Relaxed structures from a DFT study of a Si vacancy near the interface of pseudomorphic Si0.75Ge0.25 on Si(001)

They can include metastable forms and reference structures, such as a clean host or a free molecule. Learned potentials proposed many of the starting structures, and made any amorphous part.

A periodic cell (Ge30Si209, charge -2), relaxed in r2SCAN:
239
Lattice="12.174 0 0 0 12.174 0 0 0 32.9198" pbc="T T T"
Si 7.92 0.583 0.677
Si 11.572 1.836 0.68
Si 3.045 3.015 0.696
Si 6.687 4.27 0.676
Ge 10.351 5.457 0.701
Si 1.833 6.666 0.694
Si 5.472 7.907 0.692
Ge 9.125 9.119 0.703
Ge 0.633 10.293 0.679
Si 4.273 11.548 0.703
Si 6.111 6.094 2.047
Ge 0.017 0.011 2.082
Si 3.663 1.202 2.074
Ge 7.314 2.43 2.076
Si 10.975 3.618 2.098
Si 2.413 4.836 2.053
Si 9.755 7.295 2.111
Si 1.234 8.465 2.099
Si 4.86 9.723 2.079
Si 8.477 10.965 2.082
Ge 4.252 5.492 3.436
Si 7.913 6.705 3.435
Si 1.865 0.605 3.467
Si 5.471 1.792 3.46
Si 9.165 3.024 3.474
Si 0.606 4.269 3.457
Si 11.582 7.89 3.474
Si 3.04 9.13 3.464
Si 6.671 10.347 3.459
Ge 10.308 11.564 3.496
Si 6.088 0.001 4.844
Si 3.615 7.317 4.844
Si 7.298 8.515 4.794
Si 10.974 9.708 4.833
Si 2.467 10.971 4.829
Si 9.719 1.242 4.897
Ge 1.21 2.432 4.873
Ge 4.87 3.624 4.88
Ge 8.533 4.876 4.855
Si 0.006 6.075 4.858
Si 7.884 0.647 6.233
Si 1.821 6.689 6.231
Ge 5.479 7.894 6.215
Ge 9.133 9.089 6.213
Ge 0.617 10.375 6.232
Si 4.259 11.621 6.21
Si 11.53 1.834 6.279
Si 3.029 3.055 6.291
Si 6.705 4.259 6.27
Si 10.38 5.472 6.258
Si 3.652 1.234 7.634
Si 7.298 2.449 7.636
Si 2.426 4.886 7.635
Si 6.079 6.063 7.637
Si 9.721 7.259 7.63
Si 1.208 8.508 7.595
Ge 4.882 9.798 7.617
Ge 8.536 10.987 7.63
Si 12.169 0.039 7.656
Si 10.951 3.662 7.652
Si 1.825 0.65 9.008
Si 5.469 1.871 9.002
Si 9.116 3.052 9.019
Si 0.606 4.284 9.016
Si 4.257 5.462 9.003
Si 7.901 6.667 8.992
Ge 11.551 7.933 9.018
Ge 3.001 9.16 9.017
Si 6.707 10.376 9.026
Si 10.37 11.598 9.046
Ge 6.115 0.052 10.408
Si 9.726 1.24 10.397
Si 1.242 2.477 10.383
Si 4.857 3.667 10.405
Si 8.475 4.868 10.384
Si 0.018 6.095 10.404
Ge 3.653 7.286 10.428
Ge 7.311 8.523 10.399
Si 10.948 9.783 10.431
Si 2.371 11.006 10.392
Si 7.946 0.671 11.828
Ge 11.581 1.835 11.783
Si 3.029 3.092 11.786
Si 6.669 4.289 11.788
Ge 10.312 5.538 11.762
Si 1.798 6.702 11.815
Si 5.492 7.896 11.818
Si 9.132 9.189 11.805
Si 0.6 10.37 11.793
Ge 4.21 11.603 11.785
Si 3.601 1.274 13.164
Si 7.321 2.506 13.179
Ge 10.95 3.703 13.222
Si 2.428 4.903 13.189
Si 6.067 6.093 13.204
Si 9.692 7.368 13.171
Si 1.224 8.551 13.153
Ge 4.868 9.734 13.203
Si 8.525 11.005 13.182
Si 0.002 12.165 13.191
Si 1.822 0.613 14.541
Ge 5.457 1.87 14.55
Si 9.093 3.145 14.606
Si 0.63 4.322 14.582
Si 4.222 5.532 14.589
Si 7.895 6.729 14.552
Ge 11.541 7.982 14.553
Si 3.008 9.134 14.577
Si 6.718 10.387 14.567
Si 10.348 11.59 14.556
Si 6.074 0.012 15.936
Ge 9.718 1.269 15.943
Ge 1.219 2.459 15.941
Si 7.299 8.548 15.913
Si 2.423 10.974 15.914
Si 4.852 3.718 15.954
Si 8.537 4.979 16
Ge 12.169 6.134 16.015
Si 3.582 7.347 15.994
Si 10.934 9.807 15.971
Si 7.871 0.619 17.315
Si 3.048 3.109 17.339
Si 6.69 4.301 17.298
Si 5.47 7.939 17.276
Si 9.102 9.138 17.302
Si 0.619 10.396 17.304
Si 4.245 11.581 17.285
Si 11.552 1.897 17.35
Si 10.319 5.638 17.454
Si 1.762 6.844 17.459
Si 4.876 9.755 18.647
Si 8.534 10.973 18.643
Si 12.145 0.034 18.652
Si 3.642 1.241 18.656
Si 7.299 2.458 18.652
Si 10.94 3.732 18.697
Si 2.389 4.937 18.698
Si 6.069 6.111 18.653
Si 9.813 7.533 18.883
Si 1.023 8.673 18.874
Si 1.806 0.643 20.01
Si 5.482 1.821 20.011
Si 9.152 2.965 20.024
Si 4.249 5.5 20.023
Si 7.912 6.686 19.993
Si 3.038 9.17 19.987
Si 6.72 10.318 20.002
Si 10.448 11.266 19.988
Si 0.544 4.435 20.079
Si 11.258 8.828 20.688
Si 9.8 1.038 21.294
Si 1.188 2.506 21.349
Si 4.869 3.652 21.363
Si 8.543 4.834 21.355
Si 12.071 6.378 21.383
Si 3.622 7.326 21.369
Si 7.309 8.479 21.383
Si 2.438 10.968 21.373
Si 6.108 12.149 21.352
Si 9.327 8.982 22.492
Si 0.537 10.121 22.484
Si 7.968 0.532 22.686
Si 11.572 1.744 22.683
Si 3.041 3.025 22.713
Si 6.715 4.226 22.711
Si 10.376 5.437 22.722
Si 1.807 6.667 22.73
Si 5.469 7.888 22.716
Si 4.28 11.547 22.71
Si 8.623 10.809 23.935
Si 0.006 12.002 23.926
Si 7.333 2.371 24.044
Si 10.962 3.579 24.046
Si 3.659 1.187 24.062
Si 2.442 4.842 24.072
Si 6.093 6.055 24.071
Si 9.727 7.259 24.055
Si 1.245 8.51 24.059
Si 4.884 9.714 24.072
Si 1.803 0.517 25.353
Si 5.499 1.782 25.411
Si 9.142 2.991 25.42
Si 0.61 4.208 25.412
Si 4.271 5.438 25.431
Si 7.923 6.655 25.432
Si 11.576 7.871 25.398
Si 3.058 9.101 25.433
Si 6.771 10.288 25.359
Si 10.374 11.494 25.361
Si 1.218 2.36 26.742
Si 6.128 12.113 26.743
Si 9.759 1.148 26.751
Si 4.889 3.606 26.78
Si 8.527 4.82 26.782
Si 0.004 6.046 26.77
Si 3.665 7.271 26.785
Si 7.317 8.485 26.78
Si 10.971 9.694 26.766
Si 2.448 10.926 26.778
Si 7.931 0.564 28.128
Si 11.574 1.779 28.127
Si 3.048 2.988 28.117
Si 10.355 5.437 28.139
Si 1.832 6.658 28.136
Si 5.491 7.88 28.142
Si 9.145 9.099 28.139
Si 0.619 10.312 28.135
Si 4.288 11.53 28.122
Si 6.705 4.218 28.151
Si 3.673 1.181 29.497
Si 7.316 2.388 29.504
Si 10.967 3.61 29.501
Si 2.444 4.825 29.487
Si 6.092 6.051 29.505
Si 9.743 7.267 29.499
Si 1.228 8.489 29.501
Si 4.881 9.706 29.498
Si 8.532 10.924 29.507
Si 0.014 12.138 29.501
Si 1.842 0.579 30.864
Si 5.486 1.797 30.877
Si 9.137 3.008 30.869
Si 0.624 4.231 30.862
Si 4.26 5.447 30.868
Si 7.913 6.669 30.865
Si 11.571 7.88 30.857
Si 3.059 9.099 30.866
Si 6.699 10.324 30.868
Si 10.36 11.546 30.866
Si 9.752 1.193 32.245
Si 1.232 2.409 32.233
Si 4.867 3.628 32.243
Si 8.505 4.839 32.22
Si 0.027 6.068 32.224
Si 3.655 7.276 32.244
Si 7.282 8.491 32.227
Si 10.96 9.71 32.205
Si 2.479 10.935 32.223
Si 6.094 12.146 32.244

A periodic cell (Ge30Si209, charge -2), relaxed in r2SCAN:
239
Lattice="12.174 0 0 0 12.174 0 0 0 32.9198" pbc="T T T"
Si 7.932 0.604 0.675
Si 11.583 1.859 0.675
Si 3.055 3.041 0.695
Si 6.696 4.293 0.679
Ge 10.359 5.481 0.704
Si 1.849 6.694 0.696
Si 5.487 7.934 0.696
Ge 9.139 9.141 0.703
Ge 0.651 10.316 0.673
Si 4.29 11.577 0.697
Si 6.114 6.113 2.049
Ge 0.024 0.029 2.076
Si 3.668 1.221 2.071
Ge 7.319 2.446 2.076
Si 10.979 3.635 2.096
Si 2.416 4.856 2.053
Si 9.759 7.313 2.114
Si 1.241 8.486 2.099
Si 4.868 9.747 2.078
Si 8.482 10.982 2.081
Ge 4.255 5.5 3.436
Si 7.917 6.713 3.437
Si 1.87 0.614 3.463
Si 5.475 1.8 3.459
Si 9.17 3.031 3.474
Si 0.609 4.278 3.456
Si 11.588 7.898 3.473
Si 3.048 9.141 3.463
Si 6.678 10.356 3.46
Ge 10.315 11.571 3.493
Si 6.086 0.003 4.844
Si 3.61 7.32 4.843
Si 7.293 8.516 4.795
Si 10.971 9.71 4.832
Si 2.464 10.975 4.827
Si 9.719 1.243 4.896
Ge 1.208 2.435 4.871
Ge 4.866 3.626 4.879
Ge 8.53 4.876 4.856
Si 0.002 6.078 4.859
Si 7.883 0.638 6.231
Si 1.818 6.682 6.231
Ge 5.475 7.881 6.214
Ge 9.131 9.079 6.211
Ge 0.616 10.366 6.23
Si 4.256 11.612 6.21
Si 11.529 1.825 6.278
Si 3.025 3.047 6.291
Si 6.701 4.25 6.271
Si 10.376 5.464 6.259
Si 3.643 1.22 7.632
Si 7.29 2.434 7.634
Si 2.416 4.873 7.636
Si 6.066 6.047 7.639
Si 9.708 7.245 7.633
Si 1.196 8.494 7.595
Ge 4.866 9.778 7.614
Ge 8.523 10.97 7.628
Si 12.161 0.023 7.654
Si 10.943 3.648 7.652
Si 1.818 0.623 9.006
Si 5.461 1.846 8.999
Si 9.108 3.027 9.016
Si 0.597 4.261 9.018
Si 4.245 5.437 9.009
Si 7.887 6.644 8.995
Ge 11.54 7.91 9.019
Ge 2.988 9.133 9.02
Si 6.692 10.347 9.02
Si 10.36 11.57 9.039
Ge 6.089 0.014 10.4
Si 9.709 1.205 10.387
Si 1.228 2.444 10.38
Si 4.842 3.634 10.406
Si 8.46 4.838 10.381
Si 0 6.067 10.407
Ge 3.63 7.254 10.436
Ge 7.285 8.494 10.403
Si 10.928 9.754 10.43
Si 2.354 10.976 10.394
Si 7.925 0.616 11.808
Ge 11.565 1.788 11.771
Si 3.016 3.04 11.787
Si 6.657 4.25 11.785
Ge 10.294 5.5 11.764
Si 1.777 6.655 11.828
Si 5.464 7.864 11.827
Si 9.11 9.15 11.803
Si 0.581 10.331 11.792
Ge 4.191 11.564 11.793
Si 3.569 1.222 13.182
Si 7.29 2.438 13.151
Ge 10.927 3.647 13.206
Si 2.407 4.838 13.191
Si 6.049 6.052 13.199
Si 9.663 7.327 13.172
Si 1.201 8.512 13.155
Ge 4.837 9.698 13.224
Si 8.495 10.959 13.182
Si 12.148 12.12 13.19
Ge 5.439 1.814 14.547
Ge 11.518 7.934 14.547
Si 1.782 0.551 14.562
Si 9.062 3.055 14.562
Si 0.61 4.222 14.576
Si 4.208 5.471 14.578
Si 7.865 6.694 14.56
Si 2.968 9.095 14.599
Si 6.695 10.346 14.583
Si 10.319 11.538 14.551
Ge 9.683 1.205 15.941
Si 4.828 3.657 15.949
Si 8.477 4.87 15.929
Si 7.272 8.514 15.945
Ge 1.164 2.367 15.991
Ge 12.16 6.054 15.959
Si 3.582 7.288 15.972
Si 10.899 9.754 15.969
Si 2.361 10.921 15.964
Si 6.039 12.141 15.952
Si 7.842 0.583 17.324
Si 3.033 3.026 17.334
Si 6.657 4.26 17.297
Si 10.294 5.446 17.308
Si 5.428 7.913 17.3
Si 9.087 9.113 17.329
Si 4.201 11.541 17.3
Si 11.493 1.742 17.414
Si 1.772 6.72 17.397
Si 0.535 10.327 17.366
Si 3.597 1.18 18.688
Si 7.262 2.431 18.664
Si 10.918 3.635 18.677
Si 2.412 4.857 18.682
Si 6.059 6.086 18.658
Si 9.73 7.273 18.672
Si 4.791 9.726 18.677
Si 8.467 10.953 18.686
Si 1.051 8.516 18.798
Si 12.025 12.058 18.819
Si 5.442 1.804 20.03
Si 9.094 3.045 20.029
Si 0.589 4.244 20.026
Si 4.246 5.482 20.025
Si 7.883 6.72 20.003
Si 2.96 9.126 20.047
Si 6.642 10.313 20.012
Si 1.755 0.552 20.053
Si 11.345 7.991 20.236
Si 10.186 11.355 20.256
Si 9.69 1.203 21.364
Si 1.193 2.415 21.382
Si 4.868 3.654 21.377
Si 8.535 4.901 21.365
Si 0.011 6.091 21.353
Si 3.718 7.337 21.382
Si 7.587 8.626 21.357
Si 2.262 10.893 21.447
Si 6.049 12.147 21.382
Si 10.033 9.44 22.053
Si 7.894 0.604 22.75
Si 11.539 1.797 22.733
Si 3.037 3.044 22.726
Si 6.712 4.281 22.72
Si 10.383 5.491 22.736
Si 1.857 6.724 22.719
Si 5.645 7.98 22.657
Si 0.314 10.246 22.745
Si 4.188 11.539 22.72
Si 9.886 7.508 23.849
Si 8.738 10.879 23.861
Si 6.152 6.145 24.047
Si 3.666 1.219 24.081
Si 7.316 2.453 24.078
Si 10.975 3.649 24.075
Si 2.462 4.893 24.073
Si 1.253 8.553 24.089
Si 4.946 9.749 24.053
Si 0.021 12.156 24.095
Si 8.053 6.803 25.291
Si 6.858 10.358 25.299
Si 1.845 0.622 25.436
Si 5.502 1.836 25.43
Si 9.152 3.058 25.436
Si 0.634 4.272 25.433
Si 4.315 5.508 25.408
Si 11.603 7.907 25.419
Si 3.111 9.141 25.412
Si 10.351 11.597 25.427
Si 8.572 4.946 26.719
Si 7.369 8.547 26.725
Si 6.168 12.154 26.723
Si 9.763 1.236 26.804
Si 1.249 2.451 26.797
Si 4.904 3.676 26.777
Si 0.028 6.099 26.796
Si 3.693 7.318 26.782
Si 10.99 9.754 26.765
Si 2.482 10.963 26.777
Si 7.935 0.623 28.146
Si 3.081 3.067 28.148
Si 6.747 4.304 28.107
Si 10.372 5.488 28.144
Si 1.864 6.708 28.144
Si 5.54 7.929 28.108
Si 9.168 9.148 28.132
Si 0.643 10.357 28.132
Si 4.327 11.57 28.11
Si 11.594 1.846 28.157
Si 0.037 0.008 29.502
Si 3.7 1.225 29.488
Si 7.328 2.464 29.488
Si 10.978 3.668 29.521
Si 2.467 4.888 29.513
Si 6.116 6.105 29.491
Si 9.759 7.317 29.5
Si 1.249 8.536 29.504
Si 4.914 9.743 29.482
Si 8.549 10.969 29.505
Si 1.867 0.617 30.859
Si 5.506 1.85 30.869
Si 9.146 3.049 30.872
Si 0.639 4.279 30.875
Si 4.291 5.497 30.873
Si 7.93 6.708 30.864
Si 11.589 7.918 30.857
Si 3.088 9.136 30.857
Si 6.72 10.359 30.866
Si 10.379 11.581 30.863
Si 6.109 0.012 32.233
Si 9.761 1.224 32.241
Si 1.244 2.442 32.231
Si 4.877 3.666 32.244
Si 8.513 4.874 32.223
Si 0.037 6.108 32.233
Si 3.673 7.316 32.246
Si 7.295 8.524 32.227
Si 10.973 9.742 32.205
Si 2.499 10.968 32.216

A periodic cell (Ge30Si209, charge -2), relaxed in r2SCAN:
239
Lattice="12.174 0 0 0 12.174 0 0 0 32.9198" pbc="T T T"
Si 7.91 0.618 0.673
Si 11.556 1.874 0.679
Si 3.031 3.05 0.696
Si 6.672 4.305 0.674
Ge 10.334 5.494 0.7
Si 1.824 6.702 0.697
Si 5.465 7.944 0.694
Ge 9.117 9.152 0.702
Ge 0.625 10.326 0.679
Si 4.266 11.585 0.7
Si 6.101 6.123 2.048
Ge 0.008 0.041 2.079
Si 3.654 1.23 2.072
Ge 7.303 2.459 2.074
Si 10.961 3.649 2.097
Si 2.402 4.865 2.054
Si 9.746 7.324 2.113
Si 1.226 8.494 2.102
Si 4.854 9.755 2.079
Si 8.469 10.994 2.079
Ge 4.247 5.502 3.436
Si 7.909 6.716 3.436
Si 1.861 0.616 3.465
Si 5.466 1.803 3.458
Si 9.159 3.036 3.474
Si 0.6 4.281 3.456
Si 11.579 7.9 3.475
Si 3.04 9.141 3.463
Si 6.67 10.359 3.459
Ge 10.306 11.573 3.494
Si 6.086 0.006 4.842
Si 3.612 7.322 4.845
Si 7.295 8.52 4.795
Si 10.972 9.712 4.833
Si 2.464 10.976 4.827
Si 9.719 1.247 4.894
Ge 1.209 2.438 4.871
Ge 4.868 3.629 4.879
Ge 8.532 4.881 4.857
Si 0.005 6.08 4.86
Si 7.889 0.635 6.229
Si 1.826 6.676 6.234
Ge 5.482 7.878 6.214
Ge 9.137 9.073 6.212
Ge 0.621 10.359 6.232
Si 4.261 11.606 6.21
Si 11.536 1.819 6.276
Si 3.032 3.043 6.291
Si 6.709 4.247 6.27
Si 10.386 5.458 6.26
Si 3.657 1.215 7.631
Si 7.306 2.431 7.631
Si 2.434 4.867 7.639
Si 6.084 6.043 7.639
Si 9.727 7.238 7.632
Si 1.211 8.487 7.599
Ge 4.881 9.774 7.615
Ge 8.539 10.967 7.625
Si 0.001 0.018 7.654
Si 10.964 3.64 7.652
Si 1.837 0.611 9.007
Si 5.481 1.835 8.995
Si 9.132 3.013 9.011
Si 0.623 4.245 9.023
Si 4.269 5.427 9.009
Si 7.912 6.629 8.993
Ge 11.561 7.892 9.024
Ge 3.009 9.121 9.024
Si 6.714 10.338 9.017
Si 10.38 11.557 9.038
Ge 6.121 0.008 10.397
Si 9.738 1.193 10.387
Si 1.264 2.428 10.389
Si 4.876 3.622 10.405
Si 8.496 4.82 10.378
Si 0.03 6.047 10.414
Ge 3.66 7.241 10.439
Ge 7.322 8.484 10.394
Si 10.957 9.741 10.43
Si 2.382 10.966 10.396
Si 7.96 0.598 11.809
Ge 11.597 1.766 11.772
Si 3.064 3.021 11.793
Si 6.703 4.218 11.78
Ge 10.329 5.47 11.772
Si 1.812 6.63 11.833
Si 5.509 7.848 11.816
Si 9.145 9.132 11.803
Si 0.613 10.312 11.794
Ge 4.227 11.555 11.788
Si 3.64 1.211 13.195
Si 7.34 2.414 13.166
Ge 10.962 3.614 13.222
Si 2.446 4.811 13.201
Si 6.106 6.028 13.173
Si 9.707 7.306 13.169
Si 1.241 8.489 13.154
Ge 4.892 9.688 13.203
Si 8.543 10.944 13.181
Si 0.017 12.103 13.192
Si 1.838 0.546 14.544
Si 4.282 5.437 14.55
Ge 11.559 7.91 14.549
Ge 5.518 1.774 14.591
Si 9.109 3.006 14.596
Si 0.646 4.183 14.591
Si 7.912 6.661 14.55
Si 3.032 9.076 14.568
Si 6.743 10.328 14.577
Si 10.366 11.517 14.558
Si 8.522 4.843 15.931
Si 3.668 7.259 15.919
Si 7.322 8.489 15.916
Si 2.446 10.916 15.911
Ge 9.74 1.155 15.996
Ge 1.2 2.324 16.015
Si 4.891 3.643 15.953
Ge 0.019 6.022 15.962
Si 10.955 9.735 15.97
Si 6.16 12.097 16.014
Si 3.081 3.026 17.319
Si 6.723 4.218 17.318
Si 10.329 5.395 17.329
Si 1.872 6.678 17.317
Si 5.489 7.892 17.278
Si 9.117 9.09 17.306
Si 0.634 10.348 17.3
Si 4.264 11.533 17.282
Si 7.98 0.453 17.458
Si 11.556 1.652 17.48
Si 9.768 7.268 18.64
Si 1.203 8.504 18.634
Si 4.859 9.716 18.647
Si 3.678 1.198 18.655
Si 7.352 2.373 18.683
Si 10.953 3.576 18.698
Si 2.442 4.852 18.668
Si 6.106 6.068 18.654
Si 8.712 10.805 18.882
Si 12.1 11.94 18.895
Si 1.828 0.627 19.992
Si 5.497 1.809 20.02
Si 0.578 4.338 20.02
Si 4.266 5.489 20.014
Si 7.936 6.672 20.01
Si 11.467 8.201 19.981
Si 3.014 9.159 19.999
Si 6.695 10.311 19.989
Si 9.183 2.876 20.084
Si 10.659 10.643 20.69
Si 8.545 4.807 21.35
Si 12.111 6.263 21.292
Si 9.837 0.932 21.38
Si 1.191 2.474 21.356
Si 4.872 3.655 21.363
Si 3.632 7.333 21.353
Si 7.301 8.516 21.375
Si 2.43 11.003 21.378
Si 6.118 12.157 21.369
Si 9.201 9.363 22.487
Si 0.412 10.5 22.489
Si 7.932 0.641 22.731
Si 11.532 1.872 22.721
Si 3.022 3.083 22.708
Si 6.696 4.286 22.716
Si 10.338 5.564 22.683
Si 1.77 6.773 22.683
Si 5.459 7.938 22.712
Si 4.268 11.596 22.713
Si 9.732 7.48 23.925
Si 1.114 8.672 23.931
Si 10.949 3.73 24.047
Si 2.405 4.935 24.043
Si 0.007 0.05 24.053
Si 3.643 1.255 24.069
Si 7.294 2.466 24.072
Si 6.077 6.122 24.064
Si 4.854 9.771 24.072
Si 8.493 10.975 24.061
Si 1.813 0.653 25.429
Si 5.465 1.869 25.429
Si 9.127 3.1 25.412
Si 0.594 4.316 25.42
Si 4.237 5.524 25.411
Si 7.935 6.792 25.352
Si 11.538 7.988 25.359
Si 2.966 9.195 25.354
Si 6.678 10.382 25.434
Si 10.335 11.612 25.4
Si 8.517 4.947 26.741
Si 12.152 6.161 26.748
Si 3.606 7.369 26.739
Si 6.069 0.038 26.788
Si 9.732 1.263 26.772
Si 1.208 2.486 26.782
Si 4.848 3.7 26.779
Si 7.292 8.557 26.778
Si 10.941 9.788 26.766
Si 2.422 10.997 26.778
Si 7.903 0.652 28.137
Si 11.556 1.869 28.142
Si 3.031 3.088 28.15
Si 6.688 4.318 28.117
Si 10.336 5.528 28.123
Si 1.804 6.746 28.126
Si 5.448 7.95 28.114
Si 9.121 9.172 28.138
Si 0.594 10.385 28.136
Si 4.244 11.6 28.148
Si 12.168 0.038 29.502
Si 3.638 1.256 29.51
Si 7.29 2.482 29.492
Si 10.944 3.699 29.501
Si 2.418 4.919 29.498
Si 6.056 6.126 29.49
Si 9.723 7.34 29.498
Si 1.208 8.563 29.504
Si 4.862 9.767 29.497
Si 8.512 10.998 29.504
Si 1.817 0.638 30.875
Si 5.469 1.861 30.871
Si 9.116 3.075 30.863
Si 0.603 4.298 30.867
Si 4.243 5.511 30.873
Si 7.887 6.729 30.853
Si 11.554 7.937 30.858
Si 3.045 9.153 30.868
Si 6.685 10.378 30.864
Si 10.344 11.603 30.864
Si 6.08 0.027 32.236
Si 9.733 1.249 32.237
Si 1.208 2.466 32.236
Si 4.846 3.681 32.242
Si 8.482 4.896 32.216
Si 0.009 6.124 32.23
Si 7.268 8.542 32.224
Si 10.946 9.762 32.205
Si 2.466 10.986 32.224
Si 3.642 7.331 32.251

A periodic cell (Ge30Si209, charge -1, net moment 1 μB), relaxed in r2SCAN:
239
Lattice="12.174 0 0 0 12.174 0 0 0 32.9198" pbc="T T T"
Si 7.905 0.591 0.675
Si 11.556 1.846 0.685
Si 3.031 3.023 0.697
Si 6.671 4.277 0.674
Ge 10.334 5.467 0.702
Si 1.82 6.674 0.696
Si 5.457 7.913 0.687
Ge 9.109 9.127 0.701
Ge 0.62 10.3 0.681
Si 4.261 11.556 0.702
Si 6.1 6.102 2.045
Ge 0.009 0.019 2.083
Si 3.655 1.209 2.073
Ge 7.304 2.438 2.074
Si 10.963 3.628 2.099
Si 2.404 4.844 2.054
Si 9.745 7.303 2.111
Si 1.226 8.473 2.101
Si 4.851 9.729 2.076
Si 8.467 10.973 2.08
Ge 4.245 5.495 3.436
Si 7.905 6.708 3.434
Si 1.86 0.608 3.466
Si 5.465 1.795 3.459
Si 9.157 3.028 3.474
Si 0.599 4.273 3.457
Si 11.575 7.893 3.473
Si 3.036 9.133 3.463
Si 6.665 10.349 3.457
Ge 10.301 11.566 3.494
Si 6.087 0.003 4.841
Si 3.613 7.321 4.844
Si 7.294 8.517 4.793
Si 10.973 9.71 4.832
Si 2.466 10.974 4.828
Si 9.719 1.244 4.896
Ge 1.21 2.436 4.872
Ge 4.869 3.627 4.878
Ge 8.53 4.879 4.855
Si 0.005 6.079 4.858
Si 7.886 0.645 6.23
Si 1.823 6.688 6.231
Ge 5.48 7.891 6.215
Ge 9.134 9.086 6.209
Ge 0.62 10.371 6.23
Si 4.261 11.619 6.21
Si 11.535 1.83 6.277
Si 3.032 3.054 6.291
Si 6.706 4.258 6.269
Si 10.381 5.47 6.256
Si 3.661 1.232 7.633
Si 7.305 2.447 7.632
Si 10.96 3.658 7.648
Si 2.434 4.885 7.635
Si 6.084 6.061 7.636
Si 9.726 7.257 7.628
Si 1.215 8.506 7.595
Ge 4.888 9.795 7.616
Ge 8.542 10.984 7.626
Si 0.004 0.035 7.654
Si 1.838 0.639 9.008
Si 5.48 1.866 9.001
Si 9.128 3.043 9.012
Si 0.617 4.276 9.014
Si 4.267 5.456 9.006
Si 7.908 6.662 8.99
Ge 11.559 7.926 9.015
Ge 3.011 9.153 9.018
Si 6.717 10.372 9.024
Si 10.38 11.588 9.039
Ge 6.13 0.048 10.408
Si 9.739 1.229 10.388
Si 1.257 2.466 10.379
Si 4.874 3.66 10.407
Si 8.494 4.86 10.374
Si 0.032 6.088 10.4
Ge 3.668 7.28 10.431
Ge 7.323 8.518 10.397
Si 10.961 9.775 10.426
Si 2.39 10.998 10.396
Si 7.967 0.659 11.825
Ge 11.595 1.816 11.771
Si 3.048 3.072 11.783
Si 6.698 4.278 11.78
Ge 10.33 5.525 11.756
Si 1.813 6.687 11.814
Si 5.509 7.891 11.821
Si 9.147 9.178 11.8
Si 0.615 10.358 11.79
Ge 4.233 11.593 11.792
Si 1.247 8.541 13.149
Si 3.621 1.26 13.173
Si 7.347 2.495 13.174
Ge 10.966 3.682 13.206
Si 2.448 4.882 13.181
Si 6.111 6.084 13.192
Si 9.716 7.357 13.164
Ge 4.896 9.728 13.219
Si 8.546 10.991 13.18
Si 0.018 12.152 13.186
Si 1.834 0.594 14.544
Ge 5.49 1.853 14.547
Ge 11.565 7.971 14.543
Si 9.121 3.127 14.604
Si 0.648 4.277 14.565
Si 4.268 5.501 14.551
Si 7.932 6.727 14.561
Si 3.025 9.127 14.58
Si 6.756 10.374 14.586
Si 10.366 11.577 14.551
Si 6.1 0.002 15.943
Ge 9.729 1.246 15.943
Si 4.886 3.706 15.94
Si 3.668 7.318 15.937
Si 7.362 8.543 15.947
Si 2.427 10.961 15.932
Ge 1.223 2.426 15.956
Si 8.564 4.964 15.995
Ge 0.027 6.103 15.972
Si 10.961 9.795 15.966
Si 7.892 0.613 17.332
Si 3.085 3.067 17.312
Si 6.715 4.307 17.298
Si 1.87 6.728 17.346
Si 5.516 7.932 17.27
Si 0.611 10.385 17.33
Si 4.262 11.572 17.277
Si 11.555 1.825 17.37
Si 10.376 5.593 17.431
Si 9.166 9.172 17.356
Si 4.915 9.754 18.624
Si 3.651 1.219 18.652
Si 7.297 2.464 18.651
Si 10.954 3.685 18.686
Si 2.464 4.884 18.676
Si 6.133 6.129 18.663
Si 1.243 8.56 18.701
Si 8.559 10.999 18.711
Si 12.095 12.147 18.746
Si 9.872 7.49 18.868
Si 1.811 0.596 20
Si 5.475 1.829 20.009
Si 9.116 3.06 20.022
Si 0.622 4.282 20.023
Si 4.3 5.494 20.02
Si 7.954 6.759 20.044
Si 3.114 9.138 19.979
Si 6.71 10.356 20.007
Si 10.338 11.412 20.197
Si 11.752 8.201 20.354
Si 9.702 1.194 21.33
Si 2.392 10.907 21.332
Si 1.203 2.425 21.364
Si 4.873 3.651 21.371
Si 8.526 4.894 21.371
Si 0.034 6.119 21.39
Si 3.667 7.308 21.371
Si 7.329 8.566 21.406
Si 6.06 12.166 21.361
Si 0.42 10.022 22.34
Si 9.249 9.245 22.581
Si 7.889 0.602 22.722
Si 11.531 1.777 22.69
Si 3.04 3.015 22.715
Si 6.699 4.263 22.725
Si 10.361 5.488 22.724
Si 1.868 6.637 22.749
Si 5.489 7.916 22.726
Si 4.219 11.532 22.706
Si 12.088 11.965 23.856
Si 9.728 7.374 24
Si 1.184 8.492 24.005
Si 8.49 10.919 24.044
Si 3.621 1.175 24.062
Si 7.281 2.423 24.076
Si 10.946 3.622 24.06
Si 2.452 4.818 24.096
Si 6.086 6.085 24.081
Si 4.847 9.726 24.076
Si 1.737 0.497 25.309
Si 5.449 1.801 25.427
Si 9.118 3.025 25.427
Si 0.594 4.227 25.425
Si 4.266 5.455 25.444
Si 7.933 6.704 25.402
Si 11.55 7.89 25.398
Si 3.001 9.116 25.396
Si 6.675 10.335 25.425
Si 10.328 11.525 25.377
Si 1.179 2.352 26.724
Si 9.738 1.183 26.762
Si 4.858 3.623 26.795
Si 8.511 4.862 26.774
Si 12.154 6.066 26.774
Si 3.623 7.293 26.769
Si 7.293 8.507 26.779
Si 10.943 9.716 26.765
Si 2.402 10.934 26.76
Si 6.066 12.155 26.789
Si 7.905 0.586 28.134
Si 11.551 1.799 28.138
Si 3.008 2.993 28.111
Si 6.688 4.241 28.145
Si 10.333 5.457 28.144
Si 1.806 6.677 28.137
Si 5.459 7.896 28.129
Si 9.121 9.116 28.14
Si 0.588 10.327 28.137
Si 4.229 11.55 28.135
Si 3.633 1.199 29.507
Si 7.298 2.412 29.505
Si 10.947 3.632 29.507
Si 2.412 4.836 29.481
Si 6.062 6.069 29.498
Si 9.722 7.286 29.502
Si 1.205 8.506 29.504
Si 4.853 9.721 29.492
Si 8.511 10.942 29.507
Si 12.165 12.154 29.505
Si 1.813 0.593 30.876
Si 5.465 1.811 30.871
Si 9.118 3.023 30.872
Si 0.602 4.247 30.868
Si 4.235 5.454 30.861
Si 7.887 6.684 30.86
Si 11.55 7.894 30.86
Si 3.039 9.11 30.866
Si 6.676 10.337 30.862
Si 10.339 11.559 30.869
Si 9.736 1.206 32.247
Si 1.21 2.425 32.24
Si 4.849 3.639 32.24
Si 8.486 4.855 32.219
Si 0.01 6.083 32.228
Si 3.636 7.284 32.24
Si 7.263 8.505 32.222
Si 10.944 9.723 32.208
Si 2.463 10.946 32.225
Si 6.077 12.159 32.239
